Relaxed structures from a DFT study of an O vacancy near the interface of HfO2/SiO2 on Si(001)

They can include metastable forms and reference structures, such as a clean host or a free molecule. Learned potentials proposed many of the starting structures, and made any amorphous part.

A periodic cell (H8Hf66O259Si244), relaxed in HSE06:
577
Lattice="10.8885 10.8885 0 -10.8885 10.8885 0 1.0762 -0.3654 37.9438" pbc="T T T"
O -2.563 8.104 0.205
O -8.03 13.606 0.158
O 2.864 13.609 0.161
O -2.561 18.995 0.223
Si -1.421 9.257 0.259
Si -6.853 14.73 0.293
Si 4.039 14.733 0.298
Si -1.417 20.145 0.279
Si 1.6 1.72 0.425
Si 2.006 7.041 0.376
Si -6.777 9.384 0.425
Si 4.108 9.374 0.422
Si 1.608 12.607 0.425
Si 2.016 17.934 0.379
Si -3.68 6.964 0.493
Si -3.676 17.853 0.51
Si -1.704 3.568 0.619
Si -3.379 12.674 0.577
Si 7.516 12.678 0.582
Si -1.706 14.452 0.619
Si 0.248 8.142 1.544
Si -8.054 10.936 1.621
Si 2.838 10.932 1.62
Si 0.253 19.026 1.551
Si 3.03 5.453 1.718
Si -5.248 8.186 1.741
Si 5.638 8.186 1.746
Si -2.4 10.895 1.711
Si 8.488 10.898 1.72
Si -5.211 13.661 1.66
Si 5.68 13.661 1.663
Si 3.033 16.343 1.723
Si -2.573 5.38 1.799
Si -2.569 16.264 1.806
Si 0.107 2.757 1.856
Si 0.109 13.643 1.853
Si -1.098 6.789 2.991
Si -9.354 9.529 2.994
Si 1.531 9.528 2.993
Si -3.851 9.565 3.04
Si 7.036 9.566 3.044
Si -6.614 12.261 2.975
Si 4.277 12.259 2.976
Si -1.094 17.675 2.996
Si 1.563 4.153 3.065
Si -6.54 6.797 3.123
Si 4.344 6.795 3.123
Si 1.563 15.041 3.065
Si -1.1 1.288 3.19
Si -3.959 4.104 3.155
Si -1.1 12.174 3.186
Si -3.961 14.99 3.155
Si -2.536 2.705 4.429
Si 0.215 5.484 4.432
Si -7.972 8.187 4.377
Si -2.48 8.159 4.362
Si 2.914 8.186 4.378
Si -5.255 10.91 4.374
Si 5.634 10.911 4.379
Si -7.958 13.623 4.37
Si -2.536 13.59 4.427
Si 2.932 13.622 4.37
Si 0.218 16.372 4.436
Si -2.48 19.048 4.362
Si -5.241 5.463 4.529
Si -10.626 10.831 4.487
Si 0.26 10.831 4.487
Si -5.243 16.351 4.528
Si -6.601 9.541 5.749
Si 4.287 9.54 5.75
Si -1.154 4.088 5.762
Si 4.252 4.077 5.79
Si -3.829 6.832 5.793
Si 1.569 6.841 5.768
Si -1.151 9.493 5.783
Si -3.906 12.248 5.766
Si 6.985 12.25 5.769
Si -9.281 12.256 5.776
Si 1.608 12.257 5.775
Si -1.155 14.976 5.76
Si 4.254 14.967 5.791
Si -3.829 17.72 5.791
Si 1.572 17.733 5.768
Si -1.149 20.383 5.781
Si 0.215 2.725 7.117
Si 2.911 5.469 7.12
Si -5.227 8.189 7.122
Si 5.664 8.188 7.122
Si -7.936 10.903 7.145
Si -2.526 10.883 7.096
Si 2.954 10.904 7.146
Si 8.369 10.885 7.097
Si -5.251 13.614 7.122
Si 0.214 13.615 7.115
Si 5.64 13.616 7.126
Si -2.495 16.335 7.148
Si 2.913 16.361 7.119
Si 0.209 19.047 7.149
Si -2.494 5.446 7.151
Si 0.207 8.155 7.15
Si -1.171 1.362 8.459
Si -3.889 4.082 8.482
Si 1.561 4.112 8.47
Si -6.594 6.811 8.474
Si -1.146 6.806 8.52
Si 4.296 6.807 8.47
Si -9.318 9.53 8.483
Si -3.865 9.548 8.481
Si 1.572 9.526 8.478
Si 7.033 9.545 8.479
Si -1.174 12.25 8.452
Si -6.576 12.266 8.504
Si 4.316 12.266 8.507
Si -3.891 14.97 8.475
Si 1.56 15.007 8.467
Si -1.143 17.696 8.515
Si 2.954 2.784 9.816
Si -5.242 5.447 9.842
Si 5.648 5.446 9.839
Si -7.938 8.182 9.841
Si 2.954 8.178 9.836
Si -5.2 10.911 9.85
Si 0.167 10.867 9.799
Si 5.702 10.91 9.845
Si 11.058 10.871 9.812
Si -2.545 13.595 9.828
Si 8.349 13.597 9.838
Si 2.953 13.679 9.811
Si 0.211 5.439 9.863
Si -2.528 8.178 9.854
Si 8.37 8.178 9.857
Si 0.211 16.334 9.862
Si 1.56 12.27 11.034
Si 1.562 1.384 11.053
Si -1.203 4.09 11.176
Si 4.316 4.106 11.246
Si -3.909 6.824 11.197
Si 1.586 6.817 11.192
Si 6.991 6.816 11.193
Si -6.539 9.537 11.181
Si -1.188 9.54 11.23
Si 4.367 9.527 11.167
Si 9.707 9.54 11.245
Si -1.209 14.978 11.16
Si 4.311 14.998 11.249
Si 1.583 17.711 11.198
Si -3.868 12.249 11.259
Si 7.026 12.247 11.265
Si 2.981 10.98 12.346
Si 0.179 2.664 12.411
Si -7.925 10.979 12.386
Si 0.165 13.545 12.384
Si -2.555 5.475 12.544
Si 0.213 8.174 12.536
Si -2.549 16.353 12.545
Si 2.968 5.516 12.581
Si -5.219 8.181 12.616
Si 5.69 8.175 12.611
Si -5.213 13.624 12.633
Si 5.67 13.618 12.629
Si 2.959 16.408 12.588
Si 0.222 19.066 12.559
Si -2.566 10.849 12.66
Si 8.33 10.852 12.675
Si 1.53 4.056 13.69
Si -9.227 9.614 13.731
Si 1.678 9.608 13.664
Si 1.519 14.922 13.664
Si -1.167 6.833 13.901
Si -6.615 12.218 13.906
Si -1.115 12.222 13.873
Si 4.272 12.197 13.894
Si 9.786 12.222 13.894
Si -1.158 17.705 13.901
Si -6.655 6.932 14.04
Si 4.264 6.908 14.024
Si -3.873 15.015 13.995
Si 7 15.023 13.982
Si -3.892 9.487 14.12
Si 7.006 9.48 14.13
Si 0.036 5.2 15.036
Si 2.6 13.391 15.022
Si 0.045 16.063 15.029
Si 0.555 0.203 15.142
Si 2.62 2.535 15.053
Si -2.171 2.989 15.131
Si 3.271 8.767 15.147
Si 0.549 11.067 15.066
Si -7.607 8.81 15.21
Si -5.785 10.423 15.202
Si 5.087 10.395 15.196
Si -2.167 13.857 15.157
Si -5.051 5.765 15.288
Si 5.866 5.759 15.307
Si 8.248 7.847 15.442
Si -2.668 7.854 15.436
O 1.561 1.41 15.577
O -1.061 4.102 15.621
O 1.548 12.261 15.566
O -1.048 14.968 15.631
O -3.841 6.766 15.721
O 7.068 6.77 15.744
H 0.801 5.826 16.136
H 0.843 16.686 16.105
O 3.029 14.232 16.344
O 3.046 3.337 16.399
O 0.243 10.181 16.413
O -2.728 13.095 16.488
O 8.155 13.11 16.454
O 0.311 21.17 16.548
O 2.45 8.618 16.588
H -5.499 10.847 16.602
H 5.352 10.819 16.6
O 5.174 5.369 16.725
O -8.362 8.747 16.696
O 5.128 16.283 16.705
O -2.032 8.102 16.937
O -1.96 18.99 16.924
Si 1.225 9.327 17.398
Si 1.289 20.306 17.53
Si 2.571 3.425 17.942
Si 2.571 14.289 17.892
O 6.479 14.438 17.902
O -0.819 16.817 17.945
O 1.06 4.052 18.041
O -0.917 5.929 18.001
Si -3.014 13.598 17.998
Si 7.869 13.614 17.96
O -4.44 14.365 17.952
O 1.065 14.905 18.037
O 0.311 8.224 18.133
Si -5.558 15.516 18.143
Si 5.311 15.529 18.112
Si -1.139 7.521 18.169
Si -1.064 18.401 18.153
O 0.367 19.148 18.173
O -1.658 3.476 18.451
O 1.861 10.285 18.517
O 2.596 12.797 18.474
O -1.674 14.405 18.451
O 2.592 1.953 18.578
O 3.821 4.229 18.621
Si -0.403 4.515 18.627
O 3.82 15.073 18.59
Si -0.387 15.402 18.615
O -8.991 10.327 18.722
O 7.5 12.362 18.88
O -3.299 12.359 18.969
O 5.975 5.544 19.311
O -4.979 5.568 19.295
Si 1.935 11.647 19.364
O -1.862 7.828 19.617
Si -8.892 11.717 19.551
O -1.801 18.604 19.604
O 0.441 12.174 19.777
O 0.503 1.339 19.965
O -4.227 10.12 20.009
O 6.634 10.17 20.055
O -0.177 4.726 20.2
Si 7.488 11.529 20.246
O -0.175 15.614 20.192
Si -3.353 11.47 20.301
O -1.786 11.141 20.641
O 9.059 11.231 20.553
O 2.766 11.404 20.705
Si -4.506 5.233 20.808
Si -4.502 16.092 20.841
O -8.009 11.571 20.889
Si -0.553 1.101 21.139
O -3.058 4.59 21.073
Si -0.466 11.937 21.075
O -3.049 15.465 21.136
Si -1.696 8.061 21.214
Si -1.576 18.853 21.192
Hf -4.917 8.845 21.323
Hf 6.12 8.805 21.341
O -4.508 6.721 21.474
O 6.964 12.326 21.544
O -5.618 15.071 21.463
O 5.304 15.098 21.489
O -0.442 19.874 21.517
O 6.346 6.661 21.561
O -0.545 9.02 21.645
O -3.887 12.187 21.634
O 3.396 5.951 21.681
O 3.232 16.644 21.727
Hf -1.175 4.535 21.83
O -6.764 8.255 21.846
Hf -1.145 15.381 21.833
O -0.823 13.31 21.933
O -0.916 2.473 22.011
O -1.574 6.641 22.044
O 4.223 8.511 22.019
O 7.978 8.491 22.008
O -3.042 8.617 22.044
O 1.646 7.858 22.129
O -1.446 17.468 22.09
O 2.825 3.296 22.202
Si 3.895 4.497 22.219
O 1.551 18.605 22.184
O 0.401 11.258 22.29
O 2.977 13.985 22.258
Si 3.92 15.28 22.262
Si 3.105 7.36 22.413
O 10.964 11.211 22.409
Si 3.014 18.102 22.383
O -5.515 10.329 22.583
Hf 2.775 11.855 22.604
Hf -7.782 12.008 22.798
O 4.658 11.346 22.952
Hf 0.688 20.162 23.121
O 0.391 4.889 23.154
Hf 0.665 9.256 23.182
O 0.413 15.692 23.177
Hf -3.305 6.738 23.312
O -8.318 10.026 23.269
Hf -3.276 17.565 23.323
Hf 6.581 11.7 23.361
O 2.5 10.02 23.522
Hf -4.344 11.813 23.533
O -6.031 12.897 23.613
O 1.553 1.894 23.72
O -4.464 5.166 23.801
O 1.508 12.847 23.838
O -4.414 15.958 23.84
O 3.834 4.716 23.869
O -2.063 4.895 23.902
O 3.859 15.533 23.911
Hf -0.489 1.586 24.044
O -5.007 7.731 24.017
Hf 4.564 9.445 24.002
Hf -0.475 12.546 24.001
O -2.522 12.952 23.993
O -2.027 15.778 23.951
O 3.396 7.305 24.061
O 5.964 7.682 24.107
Hf -6.475 9.287 24.138
O 3.353 18.168 24.056
Hf 1.854 3.909 24.176
O 8.341 12.783 24.201
Hf 1.871 14.782 24.254
O 5.86 13.175 24.596
O 0.556 7.843 24.663
O -0.323 10.69 24.708
Hf -0.466 16.931 24.747
O 0.562 18.755 24.657
Hf -0.467 6.039 24.764
O -2.143 7.47 24.791
O 10.646 10.631 24.772
O -2.126 18.325 24.809
O -4.692 10.222 24.898
Hf 7.378 14.559 24.881
Hf 5.07 6.025 24.991
O 6.206 10.421 25.025
Hf -3.407 14.558 25.03
Hf 5.037 16.949 25.019
O -7.202 11.264 25.082
O 0.113 3.164 25.271
O 3.631 11.648 25.324
O 0.048 14.058 25.343
O 1.407 5.562 25.464
O 1.375 16.442 25.486
O -4.326 12.611 25.551
Hf -6.353 13.125 25.756
O 2.705 3.053 25.894
O -5.322 14.942 25.938
Hf 2.215 7.42 25.965
O -7.203 8.826 26.037
O 3.764 8.932 25.951
O 2.666 14.061 26.025
O 5.582 15.147 26.001
Hf 2.122 18.278 26.007
Hf 4.494 13.309 26.143
O 6.73 6.24 26.35
O -4.195 6.385 26.352
O 3.795 6.138 26.528
O -2.286 9.784 26.537
O 3.717 17.009 26.536
O -1.128 5.999 26.622
O 8.588 9.697 26.588
O -1.079 16.887 26.646
O -3.002 3.649 26.82
Hf 8.326 7.524 26.811
Hf -2.583 7.614 26.792
O 1.284 9.171 26.842
Hf 10.485 10.443 26.8
Hf -0.361 10.48 26.785
Hf -4.072 10.664 26.762
O 1.451 0.809 26.876
Hf 6.739 10.448 26.92
Hf -7.885 10.51 26.939
Hf 3.027 10.552 26.87
O 1.399 11.72 26.916
O -2.918 14.642 26.937
O 1.238 20.037 26.901
O -0.943 1.488 27
O -1.006 12.375 27.047
Hf 0.932 2.745 27.148
Hf 0.892 13.648 27.212
O 4.868 11.647 27.437
O -6.201 11.779 27.366
O 6.501 8.649 27.64
O -4.405 8.852 27.583
Hf 6.488 15.786 27.838
Hf -4.402 15.779 27.906
O 1.957 6.963 28.047
O -0.916 7.936 28.04
O 7.333 11.964 28.11
O 1.889 17.839 28.097
O -0.943 18.798 28.111
O -0.536 3.929 28.185
O -3.643 12.021 28.212
O 4.974 14.216 28.165
O 2.216 3.822 28.322
Hf 8.86 13.402 28.328
O -0.529 14.809 28.268
Hf -2.051 13.39 28.401
O -5.998 14.507 28.437
O 2.239 14.714 28.393
Hf 3.333 5.508 28.473
O -2.878 6.142 28.535
Hf 3.268 16.453 28.501
O -2.879 17.024 28.583
Hf -0.946 5.874 28.756
O -5.704 6.31 28.845
Hf -0.951 16.745 28.821
O 5.203 6.331 28.902
O -8.152 9.729 28.891
O 2.764 9.748 28.879
O -0.281 10.348 28.867
O 10.588 10.356 28.885
Hf 0.836 8.536 28.964
Hf 0.783 19.429 29.015
Hf 5.678 12.628 29.246
Hf -5.306 12.756 29.226
O 0.913 1.899 29.377
Hf -5.142 8.301 29.389
O 0.931 12.777 29.4
O 7.263 14.323 29.386
O -3.617 14.351 29.438
Hf 5.773 8.225 29.484
O 5.461 10.424 29.696
O -5.501 10.458 29.67
O -7.175 12.388 29.914
O 3.767 12.369 29.901
O 0.195 6.95 30.108
Hf 2.361 2.99 30.201
O 9.237 12.767 30.237
Hf 2.389 13.842 30.244
O 0.194 17.822 30.166
O -1.627 12.769 30.288
O 2.893 5.126 30.372
O 7.395 8.146 30.447
O -3.537 8.199 30.378
O 2.988 15.98 30.409
Hf 3.606 10.347 30.522
Hf -7.293 10.358 30.535
Hf 0.002 11.382 30.587
Hf 10.878 11.406 30.591
O -1.346 4.649 30.76
O -1.353 15.552 30.803
O -6.5 8.451 30.885
O 4.391 8.451 30.923
O 0.909 9.373 30.88
O 0.867 20.265 30.912
O -5.041 13.375 31.266
O 5.85 13.395 31.256
Hf -2.969 14.134 31.42
Hf 7.925 14.137 31.38
O 1.935 0.844 31.62
O 1.971 11.746 31.61
O 1.068 3.696 31.664
O 1.078 14.603 31.662
Si -3.176 8.409 31.938
Si -0.303 4.498 31.975
Si 7.73 8.4 32.003
Si -0.296 15.39 32.003
O 3.513 3.4 32.062
O -3.809 4.931 32.082
Hf 0.277 7.87 32.131
O 3.505 14.251 32.112
O -3.819 15.817 32.116
O -1.715 7.85 32.177
Hf 0.286 18.753 32.175
O 2.397 7.221 32.286
O -3.414 9.955 32.314
O 7.486 9.957 32.328
O -1.002 10.991 32.287
O 9.883 11.029 32.295
O 2.405 18.101 32.279
O -1.701 18.733 32.267
Hf 2.515 5.196 32.459
Si -6.069 13.488 32.528
Si 4.843 13.48 32.54
Hf 2.531 16.076 32.476
O 0.353 5.818 32.612
O -3.068 12.598 32.65
O 7.81 12.61 32.625
O -7.665 9.839 32.702
O 3.219 9.841 32.705
O 0.364 16.7 32.66
O -4.375 7.594 32.768
O 6.515 7.601 32.824
Si -2.472 11.137 32.933
Si 8.412 11.157 32.935
O -6.653 12.016 32.902
O 4.28 11.996 32.909
O 4.737 5.963 32.974
Hf -6.819 7.953 32.97
Hf 4.052 7.957 33.003
Si -8.154 11.358 33.004
Si 2.764 11.367 33.002
O 4.742 16.841 32.958
O -1.099 3.59 33.09
Si -4.499 5.94 33.1
Si 6.384 5.942 33.134
O -1.087 14.467 33.108
O 0.291 8.706 33.931
O -5.467 14.197 33.865
O 5.445 14.197 33.872
O 0.314 19.61 33.963
O 1.919 0.766 34.328
O 1.936 11.671 34.317
O 2.436 5.211 34.422
O 2.466 16.097 34.435
O -3.693 5.834 34.512
O -3.689 16.717 34.54
O -2.628 10.948 34.554
O 8.256 10.969 34.554
Si -0.893 3.434 34.748
O 3.408 7.623 34.848
Si -0.887 14.312 34.765
O 3.435 18.512 34.826
O 0.626 2.872 35.101
O 0.636 13.761 35.113
O -1.633 7.456 35.25
O 3.485 2.516 35.349
O -1.252 4.904 35.301
O -2.079 13.376 35.278
O 8.8 13.394 35.27
O -1.249 15.78 35.319
O -1.61 18.333 35.274
Si -0.14 8.131 35.364
O 3.496 13.412 35.352
Si -5.78 13.669 35.39
Si 5.118 13.679 35.398
Si -0.12 19.018 35.388
Si 1.956 1.935 35.461
Si -2.401 6.052 35.483
Si 2.433 6.453 35.452
O -4.682 12.455 35.524
O 6.207 12.46 35.543
Si 1.97 12.827 35.462
Si -2.391 16.935 35.503
Si 2.465 17.349 35.452
Si -3.073 12.122 35.57
Si 7.818 12.136 35.577
O 0.928 6.979 35.734
O 0.959 17.871 35.743
O -0.087 9.21 36.608
O -5.456 14.672 36.634
O 5.439 14.682 36.642
O -0.076 20.096 36.63
O 1.87 1.242 36.921
O 2.855 5.888 36.916
O 1.886 12.123 36.917
O 2.886 16.784 36.915
O -3.026 5.991 36.98
O -3.019 16.878 36.997
O -2.744 11.667 37.074
O 8.161 11.676 37.075
H -0.152 3.624 37.231
H -5.058 9.59 37.156
H 5.827 9.581 37.153
H -0.152 14.513 37.234
O -6.788 7.89 37.901
O 4.099 7.878 37.896
